Relaxed surfaces of MnAsNa (P4/nmm)

Miller indices refer to the conventional cell with roughly a = 4.2 Å, c = 7.1 Å. A slab's termination, or an adsorbate's site, needn't be the most stable one. Unless it was free, the lattice is the bulk crystal's, which may come from another functional.

A (001) slab (4 As, 4 Mn and 4 Na atoms), relaxed in r2SCAN:
12
Lattice="4.1785 0 0 0 4.1785 0 0 0 26.8776" pbc="T T F"
Na 3.134 3.134 7.484
As 1.045 1.045 8.409
Mn 3.134 1.045 9.92
Mn 1.045 3.134 9.92
As 3.134 3.134 11.414
Na 1.045 1.045 12.423
Na 3.134 3.134 14.455
As 1.045 1.045 15.463
Mn 3.134 1.045 16.958
Mn 1.045 3.134 16.958
As 3.134 3.134 18.469
Na 1.045 1.045 19.393

A (101) slab (8 As, 8 Mn and 8 Na atoms), relaxed in r2SCAN:
24
Lattice="4.1785 0 0 0 8.1892 0 0 0 28.4327" pbc="T T F"
Na 3.134 0.473 7.631
Mn 3.134 5.465 8.132
As 1.045 6.774 8.58
As 3.134 3.11 8.963
Mn 1.045 4.404 9.675
Na 1.045 1.202 10.272
Na 3.134 6.603 11.059
Mn 3.134 3.389 11.512
As 1.045 4.672 12.267
As 3.134 1.037 12.561
Mn 1.045 2.331 13.315
Na 1.045 7.289 13.851
Na 3.134 4.486 14.581
Mn 3.134 1.255 15.118
As 1.045 2.549 15.872
As 3.134 7.103 16.166
Mn 1.045 0.197 16.921
Na 1.045 5.172 17.374
Na 3.134 2.384 18.161
Mn 3.134 7.371 18.758
As 1.045 0.476 19.47
As 3.134 5.001 19.853
Mn 1.045 6.311 20.301
Na 1.045 3.113 20.802

A (111) slab (10 As, 10 Mn and 10 Na atoms), relaxed in r2SCAN:
30
Lattice="5.9093 0 0 2.9547 7.6376 0 0 0 27.2861" pbc="T T F"
As 5.909 0.845 7.525
Na 2.954 1.745 7.493
Mn 4.326 6.644 8.325
Mn 7.492 6.644 8.325
Na 5.909 3.555 8.582
As 2.955 4.576 8.919
As 5.909 7.293 10.161
Na 5.909 0.674 10.607
Mn 4.418 5.343 10.911
Mn 7.4 5.343 10.911
Na 2.954 2.484 11.223
As 5.909 3.421 11.708
As 2.954 6.164 12.87
Na 5.909 7.083 13.251
Mn 4.423 4.209 13.643
Mn 7.396 4.209 13.643
Na 5.909 1.334 14.035
As 2.954 2.253 14.416
As 5.909 4.996 15.578
Na 2.954 5.933 16.063
Mn 1.491 3.074 16.375
Mn 4.418 3.074 16.375
Na 2.955 0.105 16.679
As 5.909 1.124 17.125
As 2.955 3.841 18.367
Na 5.909 4.862 18.704
Mn 1.583 1.773 18.961
Mn 4.326 1.773 18.961
Na 2.954 6.672 19.793
As 5.909 7.572 19.761

A (110) slab (16 As, 16 Mn and 16 Na atoms), relaxed in r2SCAN:
48
Lattice="5.9093 0 0 0 14.0859 0 0 0 26.6387" pbc="T T F"
Mn 1.477 0 7.502
Mn 4.432 0 7.502
Na 2.955 5.256 8.529
Na 0 8.83 8.529
As 2.955 1.599 8.701
As 0 12.487 8.701
Na 0 2.78 8.881
Na 2.955 11.306 8.881
As 0 5.646 9.153
As 2.955 8.44 9.153
Mn 1.477 0 10.247
Mn 4.432 0 10.247
Mn 1.477 7.043 10.54
Mn 4.432 7.043 10.54
As 0 1.5 11.681
Na 2.955 2.613 11.716
Na 0 11.473 11.716
As 2.955 12.586 11.681
Na 0 4.562 11.926
Na 2.955 9.524 11.926
As 2.955 5.557 12.026
As 0 8.529 12.026
Mn 1.477 0 13.166
Mn 4.432 0 13.166
Mn 1.477 7.043 13.472
Mn 4.432 7.043 13.472
As 2.955 1.486 14.612
As 0 12.599 14.612
Na 0 2.481 14.712
Na 2.955 11.605 14.712
Na 2.955 4.43 14.923
Na 0 9.656 14.923
As 0 5.543 14.958
As 2.955 8.543 14.958
Mn 1.477 0 16.099
Mn 4.432 0 16.099
Mn 1.477 7.043 16.392
Mn 4.432 7.043 16.392
As 0 1.397 17.485
As 2.955 12.689 17.485
Na 0 4.263 17.758
Na 2.955 9.823 17.758
As 2.955 5.444 17.937
As 0 8.642 17.937
Na 2.955 1.787 18.11
Na 0 12.298 18.11
Mn 1.477 7.043 19.137
Mn 4.432 7.043 19.136

A (110) slab (16 As, 16 Mn and 16 Na atoms), relaxed in r2SCAN:
48
Lattice="5.9093 0 0 0 14.0859 0 0 0 26.6387" pbc="T T F"
Mn 1.477 0 7.367
Mn 4.432 0 7.381
Na 2.954 5.346 8.454
Na 0 8.74 8.454
As 2.953 1.531 8.691
As 0.002 12.555 8.691
Na 0 2.788 8.895
Na 2.955 11.298 8.895
As 0 5.656 9.141
As 2.955 8.43 9.141
Mn 1.477 0 10.232
Mn 4.432 0 10.234
Mn 1.477 7.043 10.56
Mn 4.432 7.043 10.559
As 0.001 1.505 11.671
Na 2.956 2.612 11.697
Na 5.908 11.474 11.697
As 2.954 12.581 11.671
Na 0.001 4.563 11.928
Na 2.954 9.523 11.928
As 2.955 5.558 12.048
As -0.001 8.528 12.048
Mn 1.477 0 13.147
Mn 4.432 0 13.147
Mn 1.477 7.043 13.492
Mn 4.432 7.043 13.492
As 2.955 1.485 14.591
As -0.001 12.601 14.591
Na 0.001 2.48 14.711
Na 2.954 11.606 14.711
Na 2.956 4.431 14.942
Na 5.908 9.655 14.942
As 0.001 5.538 14.968
As 2.954 8.548 14.968
Mn 1.477 0 16.079
Mn 4.432 0 16.08
Mn 1.477 7.043 16.406
Mn 4.432 7.043 16.404
As 0 1.387 17.497
As 2.955 12.699 17.497
Na 0 4.255 17.743
Na 2.955 9.831 17.743
As 2.953 5.512 17.948
As 0.002 8.574 17.948
Na 2.954 1.697 18.184
Na 0 12.389 18.184
Mn 1.477 7.043 19.271
Mn 4.432 7.043 19.258

A (201) slab (12 As, 12 Mn and 12 Na atoms), relaxed in r2SCAN:
36
Lattice="4.1785 0 0 0 14.6926 0 0 0 26.838" pbc="T T F"
Mn 3.134 14.429 7.737
As 1.045 1.028 7.968
Na 3.134 9.587 8.267
Na 1.045 3.766 8.686
As 3.134 12.308 9.143
Mn 3.134 6.589 9.536
Mn 1.045 13.72 9.506
As 1.045 7.921 9.637
Na 3.134 1.425 10.227
As 3.134 4.437 10.818
Na 1.045 10.832 10.776
Mn 1.045 5.889 11.259
Mn 3.134 13.173 11.538
As 1.045 14.587 11.995
Na 3.134 8.332 12.149
Na 1.045 2.842 12.669
As 3.134 11.16 13.149
Mn 3.134 5.289 13.274
Mn 1.045 12.591 13.564
As 1.045 6.72 13.689
Na 3.134 0.345 14.169
Na 1.045 9.547 14.69
As 3.134 3.293 14.843
Mn 1.045 4.706 15.3
Mn 3.134 11.99 15.579
As 1.045 13.443 16.021
Na 3.134 7.047 16.062
Na 1.045 1.762 16.612
As 3.134 9.958 17.201
Mn 3.134 4.159 17.332
Mn 1.045 11.291 17.303
As 1.045 5.571 17.695
Na 3.134 14.114 18.153
Na 1.045 8.293 18.572
As 3.134 2.159 18.871
Mn 1.045 3.451 19.101

A (301) slab (18 As, 18 Mn and 18 Na atoms), relaxed in r2SCAN:
54
Lattice="4.1785 0 0 0 21.5381 0 0 0 26.8277" pbc="T T F"
Na 3.134 1.995 7.486
As 3.134 4.822 8.035
Mn 3.134 13.626 7.951
As 1.045 14.938 8.052
Mn 1.045 6.03 8.44
Na 1.045 17.738 8.486
Na 3.134 8.836 8.941
As 1.045 0.453 9.008
Mn 3.134 20.657 9.042
As 3.134 11.656 9.56
Mn 1.045 13.099 9.781
Na 1.045 3.371 9.906
Mn 3.134 5.897 10.33
Na 3.134 15.564 10.254
As 3.134 18.641 10.532
As 1.045 7.39 10.607
Mn 1.045 20.13 10.833
Na 1.045 10.366 11.338
Na 3.134 1.094 11.503
Mn 3.134 12.762 11.855
As 3.134 4.031 12.121
As 1.045 14.216 12.171
Mn 1.045 5.499 12.375
Na 1.045 17.226 12.545
Na 3.134 7.953 12.886
Mn 3.134 19.728 12.896
As 1.045 21.199 13.168
As 3.134 10.915 13.66
Na 1.045 2.623 13.942
Mn 1.045 12.386 13.932
Na 3.134 14.887 14.284
Mn 3.134 5.076 14.453
As 1.045 6.544 14.706
As 3.134 17.898 14.657
Mn 1.045 19.351 14.973
Na 1.045 9.481 15.325
Na 3.134 0.21 15.49
Mn 3.134 11.983 15.995
As 3.134 3.186 16.221
As 1.045 13.473 16.295
Mn 1.045 4.679 16.498
Na 1.045 16.55 16.575
Na 3.134 7.204 16.922
Mn 3.134 19.015 17.048
As 1.045 20.457 17.268
As 3.134 10.122 17.82
Mn 1.045 11.457 17.786
Na 1.045 1.739 17.887
Na 3.134 14.375 18.342
Mn 3.134 4.545 18.388
As 1.045 5.754 18.793
As 3.134 17.175 18.776
Mn 1.045 18.487 18.877
Na 1.045 8.58 19.342

A (223) slab (18 As, 18 Mn and 18 Na atoms), relaxed in r2SCAN:
54
Lattice="5.9093 0 0 2.9547 16.6428 0 0 0 25.7308" pbc="T T F"
As 5.909 0.525 7.528
Na 2.954 1.401 7.623
Na 5.909 12.292 7.821
Mn 4.328 15.236 8.041
Mn 7.49 15.235 8.042
As 2.954 13.114 8.28
As 2.955 7.979 8.761
Na 5.909 2.986 9.021
Na 5.909 8.759 9.124
Mn 1.586 6.033 9.264
Mn 4.323 6.033 9.263
As 2.955 3.909 9.518
As 5.909 15.543 9.966
Na 2.954 10.581 10.107
Mn 4.417 13.493 10.37
Mn 7.401 13.493 10.37
Na 2.954 16.461 10.542
As 5.909 11.443 10.785
As 5.909 6.404 11.186
Na 2.954 1.508 11.437
Mn 1.486 4.361 11.602
Mn 4.423 4.361 11.602
Na 2.954 7.374 11.756
As 5.909 2.341 12.088
As 2.954 13.96 12.425
Na 5.909 9.043 12.722
Mn 4.435 11.922 12.865
Mn 7.383 11.922 12.865
Na 5.909 14.801 13.009
As 2.954 9.884 13.306
As 2.954 4.86 13.643
Na 2.954 16.47 13.975
Mn 1.468 2.84 14.129
Mn 4.441 2.84 14.129
Na 5.909 5.693 14.294
As 2.954 0.797 14.545
As 5.909 12.401 14.946
Na 2.954 7.382 15.189
Mn 4.417 10.35 15.361
Mn 7.401 10.35 15.361
Na 2.954 13.263 15.623
As 5.909 8.3 15.764
As 5.909 3.292 16.213
Mn 1.369 1.168 16.468
Mn 4.541 1.168 16.467
Na 5.909 15.085 16.607
Na 2.954 4.215 16.71
As 2.955 15.865 16.97
As 2.954 10.73 17.451
Mn 1.581 8.608 17.689
Mn 4.328 8.608 17.689
Na 5.909 11.552 17.91
Na 5.909 5.8 18.108
As 2.955 6.676 18.203

A (221) slab (32 As, 32 Mn and 32 Na atoms), relaxed in r2SCAN with the first 36 atoms held:
96
Lattice="5.9093 0 0 0 28.7849 0 0 0 26.3869" pbc="T T F"
Na 2.955 10.422 11.233
Na 0 24.815 11.233
As 0 11.412 11.441
As 2.955 25.805 11.441
Mn 1.477 5.68 11.748
Mn 4.432 5.68 11.748
Mn 1.477 20.072 11.748
Mn 4.432 20.072 11.748
As 2.955 14.34 12.055
As 0 28.732 12.055
Na 2.955 0.937 12.262
Na 0 15.33 12.262
Na 0 2.923 12.679
Na 2.955 17.315 12.679
As 2.955 3.913 12.886
As 0 18.305 12.886
Mn 1.477 12.573 13.193
Mn 4.432 12.573 13.193
Mn 1.477 26.965 13.193
Mn 4.432 26.965 13.193
As 0 6.84 13.5
As 2.955 21.232 13.5
Na 2.955 7.83 13.708
Na 0 22.223 13.708
Na 0 9.816 14.125
Na 2.955 24.208 14.125
As 2.955 10.806 14.332
As 0 25.198 14.332
Mn 1.477 5.073 14.639
Mn 4.432 5.073 14.639
Mn 1.477 19.466 14.639
Mn 4.432 19.466 14.639
As 0 13.733 14.946
As 2.955 28.125 14.946
Na 0 0.331 15.154
Na 2.955 14.723 15.154
Mn 1.599 28.008 7.451
Mn 4.528 28.279 7.517
Na 0.019 23.286 7.614
Na 2.952 9.133 7.795
As 2.962 22.425 7.798
As 5.906 8.196 7.857
Na 0.012 11.254 8.251
Na 3.006 25.245 8.351
As 0.007 26.384 8.525
As 2.958 12.034 8.768
Mn 1.367 6.513 8.944
Mn 4.542 6.51 8.945
Mn 1.586 20.796 8.966
Mn 4.333 20.794 8.965
Na 2.97 15.642 9.065
As 2.962 0.586 9.156
Na 0.05 1.652 9.389
As 0.011 14.865 9.359
Na 2.972 3.587 9.748
Na 0.001 17.802 9.82
As 0.003 4.58 9.935
As 2.955 18.899 9.965
Mn 4.436 13.149 10.311
Mn 1.471 13.208 10.325
Mn 1.463 27.575 10.316
Mn 4.422 27.555 10.312
As 2.955 7.451 10.649
As 0.003 21.839 10.622
Na 5.906 8.577 10.848
Na 2.955 22.889 10.862
Na 2.951 2.176 15.538
Na 0 16.649 15.525
As 0 3.302 15.738
As 2.957 17.699 15.765
Mn 1.467 11.983 16.075
Mn 4.418 11.963 16.071
Mn 4.425 26.33 16.062
Mn 1.482 26.389 16.076
As 0.001 20.639 16.422
As 2.958 6.173 16.452
Na 0.018 7.166 16.639
Na 2.956 21.736 16.567
Na 3.005 9.101 16.998
As 2.966 24.673 17.028
As 0.007 10.167 17.23
Na 0.015 23.896 17.322
Mn 1.588 4.243 17.442
Mn 4.321 4.24 17.443
Mn 1.378 18.744 17.422
Mn 4.541 18.742 17.421
As 0.003 27.504 17.619
As 2.962 13.154 17.862
Na 0.051 14.293 18.036
Na 2.966 28.283 18.136
As 2.951 2.557 18.53
Na 5.907 1.62 18.592
As 0.007 17.113 18.589
Na 2.973 16.252 18.773
Mn 1.574 11.259 18.869
Mn 4.554 11.53 18.936

A (221) slab (16 As, 16 Mn and 16 Na atoms), relaxed in r2SCAN with the first 18 atoms held:
48
Lattice="5.9093 0 0 2.9547 14.3924 0 0 0 26.08" pbc="T T F"
Na 2.955 10.422 11.233
As 5.909 11.412 11.441
Mn 1.477 5.68 11.748
Mn 4.432 5.68 11.748
As 2.955 14.34 12.055
Na 2.955 0.937 12.262
Na 5.909 2.923 12.679
As 2.955 3.913 12.886
Mn 4.432 12.573 13.193
Mn 7.387 12.573 13.193
As 5.909 6.84 13.5
Na 2.955 7.83 13.708
Na 5.909 9.816 14.125
As 2.955 10.806 14.332
Mn 1.477 5.073 14.639
Mn 4.432 5.073 14.639
As 5.909 13.733 14.946
Na 5.909 0.331 15.154
Mn 4.551 13.61 7.437
Mn 7.48 13.885 7.507
Na 2.974 8.938 7.605
As 5.917 8.059 7.798
Na 5.96 10.879 8.36
As 2.96 11.991 8.524
Mn 1.384 6.432 8.952
Mn 4.538 6.434 8.954
As 2.96 0.576 9.152
Na 5.96 1.624 9.383
Na 2.974 3.543 9.785
As 5.914 4.538 9.954
Mn 4.416 13.182 10.317
Mn 7.377 13.16 10.312
As 2.959 7.449 10.619
Na 5.911 8.506 10.876
Na 2.951 2.185 15.547
As 5.908 3.302 15.733
Mn 7.378 11.929 16.065
Mn 4.437 12 16.081
As 2.954 6.206 16.44
Na 5.909 7.312 16.597
As 5.921 10.268 17.023
Na 2.971 9.48 17.311
Mn 1.588 4.274 17.425
Mn 4.315 4.272 17.424
As 2.957 13.114 17.619
Na 5.922 13.928 18.133
As 2.95 2.587 18.527
Na 5.905 1.656 18.584

A (211) slab (14 As, 14 Mn and 14 Na atoms), relaxed in r2SCAN:
42
Lattice="8.1892 0 0 4.2642 8.3137 0 0 0 27.5995" pbc="T T F"
As 5.204 7.488 7.597
Mn 11.215 6.539 8.065
Na 2.765 1.37 8.196
Na 7.697 6.194 8.176
Mn 7.861 0.671 8.977
As 2.838 4.263 9.128
As 9.694 8.25 9.281
Mn 8.89 3.368 9.934
Na 5.422 2.936 9.961
Na 4.921 6.394 10.447
Mn 9.841 6.01 10.571
As 7.467 5.078 11.112
As 0.802 1.201 11.154
Mn 6.603 0.303 11.542
Na 7.685 8.179 11.683
Na 2.759 3.394 12.24
Mn 7.64 2.903 12.473
As 11.075 6.407 12.843
As 5.303 1.996 12.95
Mn 8.734 5.502 13.336
Na 5.505 5.072 13.591
Na 0.551 0.222 14.006
Mn 9.775 8.106 14.261
As 8.942 3.298 14.648
As 7.434 7.201 14.754
Mn 6.605 2.391 15.125
Na 3.296 1.9 15.357
Na 10.824 5.429 15.914
Mn 7.642 4.991 16.055
As 5.253 4.093 16.444
As 6.777 0.216 16.485
Mn 8.669 7.598 17.026
Na 5.399 7.214 17.151
Na 8.822 2.358 17.636
Mn 5.355 1.927 17.663
As 8.815 5.358 18.317
As 3.218 1.032 18.469
Mn 6.385 4.623 18.621
Na 3.291 3.925 19.4
Na 10.813 7.414 19.421
Mn 7.294 7.069 19.533
As 5.116 6.12 20.001
